Relaxed structures from a DFT study of interstitial H in amorphous In-Ga-Zn oxide (In:Ga:Zn = 2:1:3)

They can include metastable forms and reference structures, such as a clean host or a free molecule. Learned potentials proposed many of the starting structures, and made any amorphous part.

A periodic cell (Ga12HIn24O90Zn36, charge +1), relaxed in r2SCAN:
163
Lattice="12.6884 0 0 0 12.6884 0 0 0 12.6884" pbc="T T T"
O 4.309 5.666 0.043
Zn 8.919 10.3 0.144
Ga 6.09 6.198 0.155
O 1.434 1.816 0.308
In 6.054 2.284 0.505
O 6.992 0.278 0.641
Ga 1.21 3.625 0.591
O 12.203 12.246 0.553
O 4.156 11.971 0.709
O 12.076 3.862 0.773
O 2.18 9.459 0.762
O 12.071 9.639 0.82
Zn 8.336 4.206 0.922
Zn 11.032 5.491 1.006
O 5.619 7.931 0.974
O 8.818 8.42 1.044
In 0.608 7.993 1.384
In 8.834 0.965 1.528
Zn 3.852 8.442 1.499
O 9.508 11.579 1.544
O 7.16 5.808 1.645
In 5.979 11.309 1.65
O 10.861 1.518 1.746
O 4.404 2.469 1.681
Ga 3.442 5.516 1.653
Ga 11.289 11.091 1.824
In 0.442 0.849 1.972
O 7.436 2.657 2.013
O 2.229 4.209 2.013
Zn 2.88 10.93 1.96
Zn 3.799 0.745 2.06
O 11.665 6.877 2.128
O 2.553 7.091 2.056
Zn 7.164 8.479 2.101
O 9.735 4.471 2.206
Zn 10.213 8.227 2.358
O 4.373 9.891 2.691
O 2.231 12.586 2.798
O 7.213 10.243 2.935
In 11.109 3.156 2.996
O 4.622 5.247 3.099
O 10.668 9.912 3.249
O 5.352 0.005 3.255
Ga 6.351 5.857 3.3
O 12.247 12.004 3.296
Zn 6.629 1.532 3.426
O 0.339 2.443 3.379
Zn 4.213 3.33 3.417
O 8.289 0.512 3.638
O 0.614 8.331 3.62
Zn 1.393 4.049 3.764
Zn 9.244 5.337 3.819
In 8.902 11.119 3.804
O 6.557 7.651 3.919
O 9.73 7.232 4.05
Zn 2.25 7.25 4.074
Zn 5.049 8.922 4.267
In 11.885 6.808 4.401
In 12.616 10.152 4.364
O 11.096 4.791 4.452
O 7.49 5.176 4.592
O 1.119 5.745 4.574
O 5.601 2.603 4.653
Zn 11.638 0.557 4.786
Zn 2.187 12.462 4.812
O 2.711 2.977 4.852
O 10.561 2.237 4.968
O 1.829 10.596 5.107
O 3.707 7.695 5.241
In 5.367 11.979 5.212
In 8.212 7.857 5.301
Zn 8.916 1.118 5.438
O 10.102 12.173 5.397
O 8.414 9.892 5.603
Zn 6.885 3.73 5.663
O 0.65 0.683 5.819
O 4.972 10.073 5.83
O 11.503 9.356 5.923
O 3.7 0.318 5.982
Ga 11.112 3.73 5.962
Ga 1.356 2.384 6.068
In 4.281 2.447 6.303
O 11.968 6.688 6.536
In 2.988 9.605 6.524
Zn 10.141 10.549 6.484
O 6.977 12.274 6.488
O 7.934 2.365 6.637
Zn 0.904 5.661 6.579
O 0.126 3.612 6.686
O 5.271 4.318 6.797
In 4.239 6.482 6.883
O 8.612 7.219 7.188
O 10.156 4.514 7.294
O 1.429 8.248 7.278
Zn 7.502 10.567 7.26
O 2.576 5.385 7.394
O 2.529 2.28 7.514
Ga 12.438 8.968 7.451
Zn 12.607 12.655 7.575
Zn 6.868 1.009 7.787
O 0.137 10.749 7.934
O 11.186 1.234 7.995
Zn 8.688 3.574 8
In 10.496 6.526 8.018
O 5.071 1.574 8.148
O 3.857 8.274 8.113
O 9.37 11.074 8.183
In 3.232 0.345 8.306
O 3.2 10.934 8.297
O 5.751 6.354 8.383
Zn 9.678 0.281 8.525
Ga 5.662 4.541 8.616
Zn 2.4 3.945 8.665
O 6.865 9.417 8.7
O 11.431 8.276 8.84
In 7.421 7.403 8.93
Ga 2.226 7.832 8.923
O 1.193 0.157 9.09
In 11.809 2.913 9.162
In 4.874 9.923 9.171
O 7.2 3.837 9.272
O 8.013 0.722 9.365
Ga 1.054 10.995 9.575
O 9.806 3.275 9.701
O 4.218 4.096 9.729
O 1.059 3.155 9.779
O 11.848 5.212 9.798
O 9.159 6.565 9.772
Zn 9.606 10.389 9.895
Zn 4.816 2.221 10.027
O 2.088 6.348 9.965
O 1.392 9.094 10.054
O 5.352 11.681 10.263
O 3.346 1.078 10.451
In 8.162 2.414 10.626
Zn 10.068 4.98 10.586
O 12.109 10.864 10.696
In 11.929 8.744 10.839
In 1.309 1.379 10.895
Ga 0.552 5.765 10.89
O 4.341 8.89 10.913
O 11.812 1.498 11.037
Zn 3.385 5.292 11.079
O 6.236 1.718 11.216
In 7.098 12.227 11.235
H 6.694 4.355 11.256
O 9.842 9.097 11.258
O 2.047 11.384 11.272
O 9.237 11.784 11.307
O 6.871 7.18 11.368
Zn 3.889 12.179 11.49
Zn 11.103 12.416 11.494
Zn 2.696 9.466 11.55
In 8.902 7.351 11.88
Zn 5.935 8.906 11.921
O 1.691 4.796 11.983
O 12.639 7.172 12.008
O 6.675 4.342 12.228
O 9.615 5.481 12.368
O 9.07 2.423 12.489
O 6.944 10.412 12.493
Zn 0.622 10.855 12.504
Zn 11.049 2.41 12.599

A periodic cell (Ga12HIn24O90Zn36, charge +1), relaxed in HSE06:
163
Lattice="12.6884 0 0 0 12.6884 0 0 0 12.6884" pbc="T T T"
O 4.312 5.671 0.042
Ga 6.09 6.199 0.152
Zn 8.912 10.303 0.165
O 1.431 1.815 0.311
In 6.063 2.28 0.507
O 6.994 0.276 0.649
Ga 1.211 3.622 0.591
O 12.217 12.246 0.581
O 4.175 11.955 0.717
O 12.083 3.865 0.777
O 2.17 9.45 0.757
Zn 8.336 4.208 0.914
O 12.068 9.645 0.89
Zn 11.021 5.487 0.996
O 5.618 7.927 0.966
O 8.831 8.42 1.029
In 0.606 7.998 1.39
In 8.829 0.971 1.531
Zn 3.849 8.432 1.491
O 9.522 11.597 1.545
Ga 3.442 5.517 1.646
O 7.159 5.813 1.636
O 4.436 2.439 1.7
In 5.989 11.304 1.657
O 10.845 1.52 1.759
Ga 11.293 11.108 1.857
In 0.458 0.844 1.98
O 7.437 2.647 2.003
O 2.245 4.201 2
Zn 2.9 10.918 1.956
Zn 3.819 0.718 2.072
O 11.67 6.877 2.113
O 2.548 7.086 2.05
Zn 7.169 8.476 2.082
O 9.74 4.46 2.192
Zn 10.237 8.253 2.343
O 4.38 9.868 2.685
O 2.233 12.573 2.795
O 7.242 10.244 2.907
In 11.107 3.153 2.995
O 4.63 5.251 3.082
Ga 6.356 5.857 3.29
O 10.65 9.933 3.276
O 12.262 12 3.316
O 5.362 12.661 3.274
Zn 6.613 1.52 3.413
O 0.332 2.438 3.356
Zn 4.227 3.338 3.417
O 8.286 0.518 3.633
O 0.6 8.327 3.621
Zn 1.406 4.036 3.749
Zn 9.241 5.342 3.8
In 8.895 11.14 3.804
O 6.57 7.648 3.911
O 9.735 7.236 4.03
Zn 2.245 7.244 4.073
Zn 5.041 8.9 4.267
O 11.09 4.789 4.431
In 11.89 6.784 4.369
In 12.61 10.138 4.37
O 1.117 5.737 4.55
O 7.485 5.149 4.561
O 5.593 2.585 4.658
Zn 11.638 0.564 4.788
Zn 2.168 12.445 4.816
O 2.711 2.972 4.851
O 10.573 2.256 4.97
O 1.809 10.583 5.133
In 5.345 11.976 5.233
O 3.706 7.671 5.25
In 8.229 7.9 5.254
Zn 8.926 1.153 5.415
O 10.091 12.199 5.395
O 8.409 9.916 5.591
Zn 6.863 3.73 5.658
O 0.644 0.688 5.83
O 4.952 10.068 5.803
O 11.511 9.399 5.949
O 3.689 0.321 5.971
Ga 11.116 3.754 5.959
Ga 1.359 2.382 6.062
In 4.274 2.432 6.298
Zn 0.894 5.639 6.55
O 11.958 6.685 6.491
In 2.997 9.608 6.531
Zn 10.13 10.579 6.478
O 6.93 12.264 6.513
O 7.933 2.37 6.634
O 0.143 3.633 6.623
O 5.248 4.299 6.798
In 4.216 6.484 6.9
O 8.592 7.256 7.136
O 10.132 4.55 7.261
O 1.43 8.277 7.283
Zn 7.503 10.57 7.263
O 2.554 5.411 7.423
O 2.529 2.27 7.505
Ga 12.451 9.007 7.462
Zn 12.628 12.684 7.602
Zn 6.867 1.016 7.792
In 10.46 6.565 7.933
Zn 8.7 3.569 7.998
O 0.113 10.771 7.985
O 11.198 1.244 8.053
O 5.059 1.569 8.145
O 3.852 8.272 8.121
O 9.364 11.076 8.192
In 3.237 0.346 8.314
O 5.76 6.339 8.349
O 3.27 10.952 8.26
Zn 9.678 0.28 8.54
Ga 5.657 4.531 8.606
Zn 2.397 3.929 8.657
O 6.852 9.403 8.69
O 11.45 8.244 8.816
In 7.413 7.403 8.88
Ga 2.219 7.835 8.919
O 1.216 0.145 9.118
In 4.881 9.929 9.176
In 11.8 2.88 9.271
O 7.192 3.831 9.267
O 8.017 0.74 9.376
Ga 1.017 11.003 9.624
O 9.796 3.29 9.703
O 4.22 4.092 9.725
O 9.15 6.592 9.714
O 1.071 3.108 9.774
O 11.877 5.16 9.857
Zn 9.582 10.394 9.909
Zn 4.82 2.212 10.03
O 2.09 6.376 9.992
O 1.382 9.102 10.043
O 5.379 11.669 10.285
O 3.357 1.062 10.458
Zn 10.064 5.027 10.545
In 8.156 2.426 10.624
O 12.103 10.84 10.743
In 11.921 8.721 10.802
In 1.332 1.369 10.913
Ga 0.563 5.776 10.913
O 4.345 8.922 10.914
O 11.823 1.484 11.072
Zn 3.387 5.292 11.076
O 6.244 1.725 11.228
O 9.854 9.075 11.238
H 6.685 4.346 11.264
O 2.04 11.375 11.292
O 9.229 11.78 11.312
In 7.101 12.234 11.26
O 6.875 7.177 11.371
Zn 2.68 9.451 11.54
Zn 3.896 12.158 11.492
Zn 11.103 12.401 11.54
In 8.89 7.361 11.864
Zn 5.94 8.904 11.921
O 1.696 4.786 11.983
O 12.656 7.202 12.004
O 6.668 4.338 12.231
O 9.615 5.509 12.342
O 9.064 2.414 12.478
O 6.944 10.414 12.503
Zn 0.613 10.831 12.536
Zn 11.043 2.413 12.624

A periodic cell (Ga12HIn24O90Zn36, charge -1), relaxed in r2SCAN:
163
Lattice="12.6884 0 0 0 12.6884 0 0 0 12.6884" pbc="T T T"
O 4.347 5.441 0.067
Ga 6.158 5.91 0.117
Zn 8.867 10.257 0.134
O 1.415 1.795 0.281
In 6.064 2.32 0.589
Ga 1.174 3.598 0.585
O 12.193 12.211 0.556
O 6.984 0.256 0.69
O 4.151 11.992 0.718
O 12.041 3.805 0.767
O 2.149 9.463 0.771
O 12.035 9.605 0.771
Zn 8.332 4.127 0.983
Zn 11.028 5.45 1.039
O 5.556 7.781 1.009
O 8.803 8.385 1.018
In 0.564 7.975 1.381
Zn 3.846 8.419 1.511
O 9.501 11.529 1.523
In 8.832 0.908 1.588
Ga 3.449 5.474 1.67
O 7.168 5.732 1.69
In 5.971 11.287 1.654
O 10.877 1.464 1.81
O 4.406 2.465 1.767
Ga 11.275 11.041 1.811
Zn 2.872 10.932 1.94
In 0.427 0.824 1.965
O 2.189 4.202 1.989
O 2.534 7.057 2.002
Zn 3.811 0.732 2.097
O 7.463 2.575 2.147
Zn 7.128 8.407 2.05
O 9.744 4.418 2.233
O 11.631 6.848 2.158
Zn 10.133 8.167 2.396
O 4.367 9.9 2.662
O 2.224 12.577 2.808
O 7.204 10.189 2.909
In 11.116 3.115 3.037
O 4.588 5.216 3.154
O 10.665 9.865 3.246
Ga 6.32 5.839 3.306
O 12.255 11.954 3.29
O 5.351 12.684 3.301
O 0.365 2.423 3.38
Zn 6.656 1.485 3.531
Zn 4.268 3.292 3.501
O 0.576 8.323 3.599
O 8.297 0.407 3.707
Zn 1.425 4.021 3.765
Zn 9.219 5.333 3.807
O 6.512 7.632 3.82
In 8.884 11.009 3.84
Zn 2.218 7.273 4.022
O 9.661 7.218 4.094
Zn 5.093 8.947 4.243
In 12.609 10.13 4.385
O 11.036 4.762 4.516
O 1.11 5.745 4.498
In 11.832 6.798 4.457
O 7.477 5.17 4.609
Zn 11.65 0.47 4.8
O 5.651 2.603 4.773
Zn 2.194 12.42 4.821
O 2.775 2.976 4.866
O 10.615 2.164 5.001
O 1.832 10.566 5.122
O 3.646 7.793 5.164
In 5.362 12.029 5.277
In 8.021 7.695 5.406
O 10.139 12.062 5.423
Zn 8.96 1.016 5.494
O 8.38 9.791 5.619
O 0.658 0.638 5.847
Zn 6.948 3.753 5.762
O 5.01 10.097 5.814
O 3.673 0.341 6.009
Ga 11.202 3.657 5.978
O 11.55 9.291 5.956
Ga 1.431 2.312 6.053
In 4.327 2.53 6.41
O 0.267 3.627 6.535
Zn 1.066 5.642 6.494
In 3.051 9.579 6.513
Zn 10.113 10.411 6.518
O 8.01 2.329 6.637
O 12.1 6.613 6.567
O 6.969 12.294 6.56
In 4.43 6.553 6.705
O 6.399 7.204 6.752
O 5.368 4.424 6.925
O 9.082 7.277 7.148
Zn 7.497 10.551 7.228
O 2.75 5.429 7.321
O 1.531 8.251 7.298
O 2.558 2.294 7.54
O 10.426 4.252 7.519
Ga 12.513 8.921 7.478
Zn 12.573 12.61 7.619
Zn 6.924 1.037 7.887
O 0.172 10.706 7.958
O 11.14 1.156 8.074
Zn 8.785 3.42 8.071
In 10.703 6.404 8.129
O 5.085 1.539 8.168
O 4.005 8.161 8.171
O 9.338 11.066 8.182
In 3.264 0.303 8.302
O 3.308 10.877 8.283
In 7.524 7.329 8.542
Zn 2.37 4.01 8.629
Zn 9.636 0.231 8.74
Ga 5.68 4.65 8.765
Ga 2.329 7.792 8.93
O 11.593 8.18 8.895
O 7.084 9.424 8.855
O 1.231 0.105 9.07
O 7.16 3.689 9.111
H 5.892 6.2 9.133
In 11.702 2.902 9.178
In 4.976 9.868 9.218
O 7.995 0.834 9.512
Ga 1.112 10.943 9.59
O 0.99 3.148 9.694
O 4.181 4.076 9.73
O 9.077 6.477 9.731
O 11.816 5.25 9.832
Zn 9.105 10.188 9.829
O 9.736 3.232 9.872
O 2.098 6.272 9.925
Zn 4.799 2.219 10.035
O 1.48 9.057 10.052
O 5.375 11.666 10.254
O 3.321 1.072 10.436
Zn 10.03 4.966 10.631
O 12.206 10.853 10.74
In 1.283 1.383 10.844
In 7.922 2.697 10.826
Ga 0.544 5.806 10.888
O 4.374 8.848 10.938
In 11.876 8.789 10.874
O 11.803 1.426 11.037
Zn 3.36 5.214 11.12
O 9.77 9.03 11.184
O 9.195 11.674 11.247
O 6.108 1.638 11.298
O 2.11 11.356 11.275
In 7.096 12.295 11.266
Zn 11.06 12.324 11.445
O 6.824 7.045 11.469
Zn 3.92 12.195 11.487
Zn 2.733 9.448 11.567
In 8.834 7.296 11.83
O 1.635 4.763 11.959
O 12.665 7.205 12.005
Zn 5.945 8.76 12.003
O 6.855 4.112 12.281
O 9.643 5.492 12.402
O 6.892 10.371 12.49
Zn 0.66 10.856 12.515
O 9.07 2.278 12.55
Zn 11.018 2.324 12.607

A periodic cell (Ga12HIn24O90Zn36, charge -1), relaxed in HSE06:
163
Lattice="12.6884 0 0 0 12.6884 0 0 0 12.6884" pbc="T T T"
O 4.347 5.451 0.066
Ga 6.16 5.904 0.12
Zn 8.858 10.259 0.15
O 1.402 1.806 0.268
In 6.076 2.316 0.59
Ga 1.167 3.607 0.574
O 12.207 12.212 0.575
O 6.987 0.251 0.693
O 4.169 11.984 0.722
O 12.041 3.809 0.763
O 2.148 9.453 0.765
O 12.044 9.616 0.84
Zn 8.33 4.12 0.987
Zn 11.016 5.445 1.04
O 5.557 7.775 1.01
O 8.812 8.383 1.019
In 0.562 7.98 1.389
Zn 3.844 8.412 1.506
O 9.519 11.544 1.508
In 8.831 0.905 1.586
Ga 3.452 5.477 1.667
O 7.164 5.725 1.689
In 5.98 11.284 1.655
O 10.868 1.464 1.815
O 4.439 2.442 1.784
Ga 11.279 11.057 1.839
Zn 2.893 10.925 1.929
In 0.438 0.825 1.959
O 2.199 4.2 1.966
O 2.53 7.054 2
Zn 7.13 8.41 2.045
Zn 3.83 0.712 2.106
O 7.467 2.557 2.14
O 9.749 4.405 2.232
O 11.636 6.849 2.15
Zn 10.149 8.186 2.401
O 4.378 9.886 2.651
O 2.224 12.571 2.797
O 7.228 10.199 2.888
In 11.113 3.106 3.037
O 4.595 5.22 3.141
Ga 6.324 5.844 3.302
O 10.645 9.889 3.27
O 12.27 11.948 3.305
O 5.358 12.658 3.318
O 0.36 2.421 3.35
Zn 6.648 1.469 3.52
Zn 4.287 3.299 3.503
O 0.56 8.315 3.606
O 8.301 0.405 3.702
Zn 1.439 4.006 3.745
Zn 9.219 5.333 3.801
O 6.525 7.631 3.82
In 8.875 11.017 3.852
Zn 2.211 7.267 4.022
O 9.668 7.214 4.092
Zn 5.083 8.93 4.24
In 11.836 6.768 4.437
In 12.604 10.115 4.386
O 11.033 4.75 4.506
O 1.11 5.733 4.475
O 7.473 5.154 4.592
Zn 11.649 0.467 4.798
O 5.649 2.585 4.78
Zn 2.176 12.407 4.816
O 2.78 2.969 4.862
O 10.63 2.171 4.999
O 1.814 10.558 5.139
O 3.64 7.78 5.171
In 5.339 12.026 5.293
In 8.028 7.696 5.399
O 10.126 12.076 5.423
Zn 8.972 1.043 5.475
O 8.377 9.785 5.619
Zn 6.93 3.754 5.76
O 4.988 10.097 5.785
O 0.655 0.645 5.854
O 3.659 0.345 6.002
Ga 1.443 2.307 6.047
Ga 11.215 3.664 5.976
O 11.564 9.331 5.979
In 4.326 2.515 6.405
O 0.286 3.63 6.488
Zn 1.069 5.625 6.467
O 12.094 6.593 6.536
In 3.057 9.586 6.513
Zn 10.105 10.429 6.513
O 8.012 2.335 6.636
O 6.926 12.281 6.578
In 4.425 6.567 6.721
O 6.398 7.189 6.742
O 5.351 4.41 6.927
O 9.07 7.229 7.126
Zn 7.499 10.551 7.228
O 2.744 5.458 7.338
O 1.53 8.28 7.298
O 2.564 2.292 7.533
O 10.447 4.239 7.526
Ga 12.527 8.966 7.49
Zn 12.588 12.637 7.638
Zn 6.918 1.039 7.887
O 0.158 10.732 8.002
O 11.135 1.154 8.108
Zn 8.794 3.411 8.078
In 10.713 6.41 8.099
O 5.073 1.538 8.166
O 4.003 8.173 8.169
O 3.375 10.898 8.248
O 9.326 11.055 8.188
In 3.266 0.305 8.307
In 7.526 7.32 8.518
Zn 2.374 4.003 8.621
Zn 9.627 0.211 8.759
Ga 5.676 4.637 8.758
O 7.074 9.403 8.849
Ga 2.329 7.802 8.919
O 11.596 8.18 8.871
O 1.247 0.105 9.09
O 7.165 3.699 9.12
H 5.884 6.199 9.116
In 11.678 2.887 9.209
In 4.983 9.877 9.224
O 7.991 0.851 9.515
Ga 1.083 10.956 9.632
O 0.967 3.135 9.669
O 4.181 4.074 9.732
O 9.075 6.512 9.714
O 11.822 5.284 9.829
Zn 9.07 10.179 9.839
O 9.734 3.255 9.89
O 2.103 6.304 9.94
Zn 4.797 2.211 10.042
O 1.477 9.07 10.033
O 5.393 11.659 10.277
O 3.313 1.071 10.439
Zn 10.033 5.009 10.608
In 1.281 1.403 10.841
In 7.921 2.701 10.828
In 11.861 8.773 10.84
O 12.198 10.828 10.78
Ga 0.548 5.833 10.884
O 4.38 8.871 10.935
O 11.803 1.418 11.049
Zn 3.356 5.221 11.118
O 9.775 9.018 11.18
O 9.181 11.675 11.233
O 6.114 1.643 11.308
O 2.104 11.345 11.288
In 7.096 12.303 11.281
O 6.831 7.038 11.483
Zn 3.914 12.189 11.486
Zn 11.061 12.313 11.483
Zn 2.72 9.434 11.552
In 8.828 7.304 11.834
O 1.621 4.761 11.938
O 12.678 7.241 11.996
Zn 5.943 8.752 12.006
O 6.853 4.103 12.29
O 9.647 5.513 12.389
O 9.062 2.266 12.545
O 6.891 10.367 12.499
Zn 0.654 10.833 12.541
Zn 11.012 2.327 12.617

A periodic cell (Ga12HIn24O90Zn36, charge +1), relaxed in r2SCAN:
163
Lattice="12.6884 0 0 0 12.6884 0 0 0 12.6884" pbc="T T T"
O 4.392 5.466 0.04
Ga 6.185 5.98 0.077
Zn 8.86 10.29 0.13
O 1.444 1.791 0.315
O 12.196 12.234 0.548
In 6.064 2.381 0.552
Ga 1.231 3.603 0.591
O 6.974 0.293 0.656
O 4.143 11.951 0.702
O 12.096 3.823 0.785
O 2.173 9.447 0.752
O 12.051 9.616 0.792
O 5.603 7.816 0.93
Zn 8.338 4.176 0.99
Zn 11.075 5.462 1.026
O 8.81 8.416 1.011
In 0.613 7.987 1.367
Zn 3.871 8.411 1.462
O 9.504 11.557 1.516
In 8.832 0.942 1.558
Ga 3.484 5.477 1.643
In 5.982 11.292 1.631
O 4.407 2.455 1.727
O 7.198 5.837 1.669
O 10.887 1.472 1.812
Ga 11.283 11.07 1.809
Zn 3.804 0.723 2.048
In 0.445 0.829 1.983
O 2.236 4.201 2.01
O 2.572 7.054 2.01
Zn 2.88 10.909 1.955
O 7.46 2.618 2.105
O 11.677 6.87 2.129
Zn 7.128 8.407 2.053
O 9.764 4.455 2.209
Zn 10.204 8.206 2.324
O 4.376 9.857 2.659
O 2.236 12.566 2.803
O 7.22 10.184 2.89
In 11.124 3.134 3.017
O 4.636 5.222 3.114
O 10.662 9.885 3.231
Ga 6.356 5.848 3.308
O 12.252 11.969 3.287
O 5.341 12.65 3.262
Zn 6.62 1.475 3.444
O 0.358 2.422 3.413
Zn 4.238 3.307 3.455
O 0.62 8.328 3.602
O 8.278 0.444 3.662
Zn 1.415 4.04 3.761
Zn 9.242 5.32 3.816
In 8.897 11.072 3.787
O 6.547 7.638 3.934
Zn 2.253 7.241 4.026
O 9.729 7.22 4.028
Zn 5.054 8.931 4.25
In 11.886 6.797 4.386
In 12.594 10.131 4.37
O 11.089 4.781 4.463
O 7.497 5.159 4.601
O 1.126 5.744 4.557
O 5.623 2.561 4.692
Zn 11.644 0.538 4.763
Zn 2.174 12.445 4.812
O 2.738 2.969 4.852
O 10.564 2.217 4.987
O 1.806 10.586 5.114
O 3.684 7.715 5.213
In 5.347 11.982 5.229
In 8.22 7.869 5.274
Zn 8.922 1.066 5.446
O 10.125 12.148 5.382
O 8.41 9.9 5.606
Zn 6.911 3.707 5.672
O 0.635 0.663 5.835
O 4.964 10.068 5.826
O 11.468 9.339 5.927
O 3.68 0.312 5.999
Ga 1.372 2.355 6.04
Ga 11.156 3.707 5.959
In 4.289 2.441 6.323
O 11.955 6.67 6.526
In 2.97 9.611 6.523
Zn 10.143 10.575 6.517
O 6.943 12.287 6.52
O 0.184 3.622 6.625
Zn 0.906 5.649 6.557
O 7.935 2.317 6.651
O 5.28 4.32 6.784
In 4.207 6.524 6.846
O 8.623 7.25 7.171
Zn 7.493 10.582 7.242
O 1.41 8.24 7.284
O 10.242 4.416 7.361
O 2.578 5.398 7.404
O 2.525 2.278 7.511
Ga 12.402 8.928 7.451
Zn 12.543 12.653 7.585
Zn 6.852 0.97 7.86
O 0.067 10.727 7.941
Zn 8.887 3.257 8.004
In 10.465 6.466 7.995
O 11.126 1.248 8.052
O 3.844 8.298 8.105
O 5.072 1.608 8.173
O 9.33 11.139 8.194
In 3.205 0.348 8.307
O 5.734 6.415 8.334
O 3.182 10.94 8.294
Zn 2.355 3.937 8.649
Ga 5.585 4.619 8.581
Zn 9.623 0.323 8.704
O 6.869 9.463 8.71
O 11.397 8.209 8.841
In 7.408 7.47 8.886
Ga 2.223 7.835 8.925
O 1.156 0.142 9.074
In 11.785 2.887 9.245
O 7.305 4.116 9.166
In 4.863 9.954 9.18
H 7.805 4.931 9.439
O 7.984 0.942 9.464
Ga 1.019 10.984 9.565
O 4.223 4.099 9.709
O 9.01 6.342 9.692
O 1.059 3.121 9.791
O 9.75 3.27 9.805
O 11.89 5.191 9.802
Zn 9.51 10.343 9.864
O 2.119 6.354 9.981
O 1.373 9.09 10.048
Zn 4.766 2.226 10.056
O 5.361 11.721 10.237
O 3.318 1.056 10.435
Zn 10.17 4.983 10.638
O 12.093 10.846 10.706
In 7.999 2.704 10.847
In 11.902 8.735 10.834
In 1.295 1.327 10.908
Ga 0.581 5.772 10.9
O 4.336 8.907 10.906
O 11.813 1.463 11.053
Zn 3.4 5.278 11.089
O 9.791 9.019 11.172
In 7.088 12.311 11.248
O 6.156 1.724 11.254
O 6.858 7.121 11.333
O 2.033 11.391 11.26
O 9.207 11.747 11.264
Zn 2.684 9.472 11.54
Zn 3.896 12.172 11.486
Zn 11.065 12.385 11.5
In 8.866 7.31 11.877
Zn 5.925 8.836 11.939
O 1.706 4.786 11.987
O 12.65 7.172 11.999
O 6.919 4.187 12.248
O 9.694 5.513 12.377
O 9.126 2.309 12.546
O 6.901 10.405 12.461
Zn 0.613 10.844 12.495
Zn 11.069 2.352 12.643

A periodic cell (Ga12HIn24O90Zn36, charge +1), relaxed in HSE06:
163
Lattice="12.6884 0 0 0 12.6884 0 0 0 12.6884" pbc="T T T"
O 4.399 5.473 0.039
Ga 6.189 5.977 0.075
Zn 8.833 10.315 0.18
O 1.442 1.787 0.323
In 6.074 2.377 0.549
Ga 1.236 3.597 0.594
O 12.21 12.227 0.58
O 6.977 0.288 0.666
O 2.16 9.438 0.745
O 4.157 11.939 0.712
O 12.107 3.825 0.791
O 5.603 7.812 0.926
O 12.043 9.618 0.877
Zn 8.331 4.173 0.993
Zn 11.063 5.459 1.004
O 8.824 8.436 1.004
In 0.614 7.989 1.372
Zn 3.869 8.401 1.456
O 9.519 11.584 1.534
In 8.829 0.954 1.564
Ga 3.488 5.477 1.635
In 5.985 11.291 1.642
O 4.441 2.428 1.744
O 7.202 5.841 1.661
O 10.877 1.473 1.825
Ga 11.288 11.088 1.852
In 0.459 0.822 1.992
O 2.257 4.189 2.001
O 2.569 7.048 2.003
Zn 7.128 8.415 2.038
Zn 2.896 10.897 1.951
Zn 3.819 0.702 2.062
O 7.459 2.608 2.094
O 11.684 6.868 2.109
O 9.772 4.447 2.19
Zn 10.238 8.239 2.309
O 4.38 9.837 2.653
O 2.237 12.553 2.801
O 7.248 10.195 2.867
In 11.13 3.135 3.009
O 4.646 5.227 3.096
Ga 6.364 5.848 3.298
O 10.642 9.911 3.266
O 12.269 11.965 3.313
O 5.348 12.622 3.283
Zn 6.603 1.468 3.434
O 0.356 2.416 3.391
Zn 4.252 3.316 3.455
O 0.608 8.324 3.601
O 8.277 0.459 3.662
Zn 1.429 4.025 3.749
Zn 9.243 5.327 3.795
In 8.889 11.103 3.792
O 6.559 7.638 3.92
Zn 2.25 7.235 4.023
O 9.736 7.225 4.003
Zn 5.041 8.907 4.25
In 11.896 6.773 4.346
O 11.092 4.779 4.43
In 12.589 10.116 4.378
O 1.129 5.735 4.533
O 7.496 5.128 4.566
O 5.616 2.548 4.698
Zn 11.646 0.549 4.766
Zn 2.154 12.428 4.817
O 2.738 2.963 4.855
O 10.578 2.239 4.981
O 1.784 10.574 5.145
O 3.684 7.688 5.222
In 8.238 7.925 5.212
In 5.325 11.977 5.25
Zn 8.936 1.109 5.426
O 10.115 12.18 5.387
O 8.405 9.933 5.593
Zn 6.894 3.707 5.671
O 0.63 0.67 5.849
O 4.942 10.062 5.797
Ga 11.161 3.734 5.947
O 3.667 0.315 5.989
Ga 1.376 2.355 6.04
O 11.474 9.381 5.952
In 4.284 2.424 6.319
Zn 0.9 5.637 6.53
O 11.944 6.667 6.469
In 2.981 9.614 6.53
Zn 10.135 10.609 6.514
O 6.892 12.275 6.549
O 0.193 3.639 6.574
O 7.94 2.322 6.656
O 5.261 4.298 6.787
In 4.18 6.525 6.865
O 8.592 7.295 7.102
Zn 7.496 10.588 7.247
O 10.195 4.469 7.295
O 1.411 8.266 7.289
O 2.555 5.416 7.432
O 2.526 2.267 7.505
Ga 12.416 8.964 7.459
Zn 12.562 12.683 7.613
Zn 6.852 0.982 7.865
In 10.416 6.511 7.883
Zn 8.902 3.281 7.999
O 0.035 10.747 7.994
O 11.139 1.265 8.108
O 3.837 8.296 8.113
O 5.059 1.599 8.171
O 9.322 11.141 8.207
In 3.208 0.346 8.313
O 5.733 6.4 8.304
O 3.259 10.957 8.254
Zn 2.352 3.917 8.647
Ga 5.58 4.608 8.573
Zn 9.62 0.324 8.706
O 6.856 9.447 8.699
In 7.397 7.467 8.823
O 11.42 8.164 8.804
Ga 2.216 7.837 8.923
O 1.177 0.124 9.101
O 7.297 4.117 9.165
In 4.871 9.961 9.185
In 11.784 2.855 9.358
H 7.799 4.933 9.415
O 7.989 0.952 9.474
O 8.989 6.349 9.601
Ga 0.972 10.99 9.617
O 4.228 4.091 9.707
O 1.076 3.065 9.795
O 9.745 3.291 9.802
O 11.927 5.123 9.866
Zn 9.487 10.353 9.887
O 2.123 6.379 10.007
O 1.361 9.097 10.037
Zn 4.769 2.211 10.059
O 5.386 11.707 10.263
O 3.328 1.034 10.442
Zn 10.155 5.047 10.576
In 8.008 2.707 10.847
In 11.893 8.697 10.782
O 12.078 10.809 10.757
In 1.318 1.308 10.931
Ga 0.596 5.774 10.926
O 4.337 8.937 10.907
O 11.827 1.438 11.095
Zn 3.406 5.273 11.086
O 9.807 8.974 11.124
O 6.17 1.73 11.262
O 6.867 7.113 11.343
O 2.015 11.382 11.282
O 9.194 11.733 11.292
In 7.087 12.318 11.272
Zn 2.666 9.458 11.529
Zn 3.9 12.147 11.49
Zn 11.062 12.362 11.555
In 8.851 7.333 11.885
Zn 5.923 8.829 11.938
O 1.718 4.775 11.993
O 12.669 7.199 11.992
O 6.92 4.177 12.253
O 9.7 5.552 12.337
O 9.126 2.293 12.537
O 6.89 10.405 12.478
Zn 0.595 10.808 12.529
Zn 11.069 2.352 12.671
